Relaxed surfaces of CTi2Au2 (P-3m1)

Miller indices refer to the conventional cell with roughly a = 3.1 Å, c = 8.9 Å. A slab's termination, or an adsorbate's site, needn't be the most stable one. Unless it was free, the lattice is the bulk crystal's, which may come from another functional.

A (0001) slab (2 Au, 1 C and 2 Ti atoms), relaxed in r2SCAN:
5
Lattice="3.0744 0 0 -1.5372 2.6625 0 0 0 21.3072" pbc="T T F"
Au 0 1.775 7.405
Ti 1.537 0.887 9.511
C 0 0 10.654
Ti 0 1.775 11.797
Au 1.537 0.887 13.903

A (0001) slab with F added as an adsorbate (8 Au, 4 C, 1 F and 8 Ti atoms), relaxed in r2SCAN with the first 12 atoms held:
21
Lattice="6.1487 0 0 -3.0744 5.325 0 0 0 21.3072" pbc="T T F"
Au 0 1.775 6.155
Au 3.074 1.775 6.155
Au -1.537 4.437 6.155
Au 1.537 4.437 6.155
Ti 1.537 0.887 8.261
Ti 4.612 0.887 8.261
Ti 0 3.55 8.261
Ti 3.074 3.55 8.261
C 0 0 9.404
C 3.074 0 9.404
C -1.537 2.662 9.404
C 1.537 2.662 9.404
Ti 3.074 1.774 10.535
Ti -1.537 4.438 10.535
Ti 1.537 4.438 10.535
Ti 0 1.775 10.581
Au 1.553 0.879 12.619
Au 4.596 0.878 12.619
Au 0 3.568 12.619
Au 3.074 3.55 12.61
F 3.076 0.001 14.278

A (0001) slab with F added as an adsorbate (8 Au, 4 C, 1 F and 8 Ti atoms), relaxed in r2SCAN with the first 12 atoms held:
21
Lattice="6.1487 0 0 -3.0744 5.325 0 0 0 21.3072" pbc="T T F"
Au 0 1.775 6.155
Au 3.074 1.775 6.155
Au -1.537 4.437 6.155
Au 1.537 4.437 6.155
Ti 1.537 0.887 8.261
Ti 4.612 0.887 8.261
Ti 0 3.55 8.261
Ti 3.074 3.55 8.261
C 0 0 9.404
C 3.074 0 9.404
C -1.537 2.662 9.404
C 1.537 2.662 9.404
Ti 0 1.775 10.522
Ti 3.074 1.756 10.552
Ti -1.521 4.447 10.552
Ti 1.521 4.447 10.552
Au 1.501 0.909 12.625
Au 4.648 0.909 12.625
Au 0 3.508 12.625
Au 3.074 3.55 12.605
F 0 1.775 14.334

A (0001) slab with F added as an adsorbate (8 Au, 4 C, 1 F and 8 Ti atoms), relaxed in r2SCAN with the first 12 atoms held:
21
Lattice="6.1487 0 0 -3.0744 5.325 0 0 0 21.3072" pbc="T T F"
Au 0 1.775 6.155
Au 3.074 1.775 6.155
Au -1.537 4.437 6.155
Au 1.537 4.437 6.155
Ti 1.537 0.887 8.261
Ti 4.612 0.887 8.261
Ti 0 3.55 8.261
Ti 3.074 3.55 8.261
C 0 0 9.404
C 3.074 0 9.404
C -1.537 2.662 9.404
C 1.537 2.662 9.404
Ti 0.022 1.762 10.548
Ti 3.053 1.762 10.548
Ti 1.537 4.437 10.537
Ti -1.537 4.463 10.548
Au 1.537 0.887 12.632
Au 4.612 0.896 12.617
Au -0.007 3.546 12.617
Au 3.082 3.546 12.617
F 1.537 0.887 14.678
